Relaxed structures: Pm-3m ScPt3(100) on Fm-3m CaS(100)

1 cell of ScPt3(100) on 1 of CaS(100), with [001] along [011]; the film is strained by +1.1% and +1.1% in the plane and −1.0% along its normal. The learned potential PET-MAD placed the film on the substrate, for up to three pairs of terminations. DFT then relaxed up to 6 Å on each side of the interface, with the rest of the substrate held and the rest of the film rigid, and the same atoms of each slab alone.

The interface (7 Ca, 9 Pt, 7 S and 3 Sc atoms), relaxed in r2SCAN+rVV10:
26
Lattice="4.0193 0 0 0 4.0193 0 0 0 43.2" pbc="T T F"
S 2.013 2.008 6.846
Ca 0.003 4.017 6.928
Ca 2.012 2.009 9.686
S 0.001 4.019 9.721
Ca 0 0 12.544
S 2.01 2.01 12.544
S 0 0 15.386
Ca 2.01 2.01 15.386
Ca 0 0 18.228
S 2.01 2.01 18.228
S 4.019 0.002 21.072
Ca 2.009 2.011 21.055
Ca 4.018 0.004 23.949
S 2.009 2.014 23.883
Sc 2.009 2.015 26.461
Pt 4.017 0.008 26.801
Pt 2.008 0.008 28.608
Pt 4.018 2.018 28.608
Pt 4.018 0.009 30.561
Sc 2.008 2.018 30.573
Pt 2.008 0.009 32.514
Pt 4.017 2.018 32.513
Pt 4.017 0.008 34.454
Sc 2.012 2.02 34.518
Pt 2.009 0.009 36.34
Pt 4.018 2.018 36.34

The strained slab of Pm-3m ScPt3(100) alone (9 Pt and 3 Sc atoms), relaxed in r2SCAN+rVV10:
12
Lattice="4.0193 0 0 0 4.0193 0 0 0 23.04" pbc="T T F"
Sc 2.006 2.032 6.725
Pt 4.016 0.023 6.753
Pt 2.006 0.023 8.639
Pt 4.016 2.033 8.639
Pt 4.016 0.023 10.591
Sc 2.006 2.033 10.611
Pt 2.006 0.023 12.548
Pt 4.015 2.032 12.547
Pt 4.015 0.022 14.488
Sc 2.01 2.034 14.552
Pt 2.006 0.023 16.373
Pt 4.016 2.031 16.373

The interface (7 Ca, 9 Pt, 7 S and 3 Sc atoms), relaxed in r2SCAN+rVV10:
26
Lattice="4.0193 0 0 0 4.0193 0 0 0 43.2" pbc="T T F"
S 2.013 2.008 6.959
Ca 0.003 4.017 7.041
Ca 2.012 2.009 9.799
S 0.001 4.019 9.834
Ca 0 0 12.657
S 2.01 2.01 12.657
S 0 0 15.499
Ca 2.01 2.01 15.499
Ca 0 0 18.341
S 2.01 2.01 18.341
Ca 2.002 2.005 21.187
S 4.011 4.014 21.163
S 2.027 1.999 24.044
Ca 0.083 4.012 23.975
Pt 1.198 1.958 26.377
Pt 3.176 3.964 26.59
Pt 3.35 1.95 28.394
Sc 1.247 3.962 28.377
Pt 1.308 1.95 30.333
Pt 3.299 3.96 30.332
Pt 3.305 1.95 32.283
Sc 1.292 3.958 32.282
Pt 1.296 1.949 34.26
Pt 3.304 3.96 34.259
Pt 3.305 1.948 36.174
Sc 1.295 3.959 36.237

The strained slab of Pm-3m ScPt3(100) alone (9 Pt and 3 Sc atoms), relaxed in r2SCAN+rVV10:
12
Lattice="4.0193 0 0 0 4.0193 0 0 0 23.04" pbc="T T F"
Pt 1.281 1.942 6.675
Pt 3.291 3.952 6.675
Pt 3.291 1.943 8.54
Sc 1.281 3.952 8.469
Pt 1.281 1.943 10.474
Pt 3.29 3.953 10.475
Pt 3.292 1.944 12.422
Sc 1.279 3.952 12.422
Pt 1.283 1.943 14.399
Pt 3.291 3.954 14.399
Pt 3.291 1.942 16.313
Sc 1.281 3.953 16.376
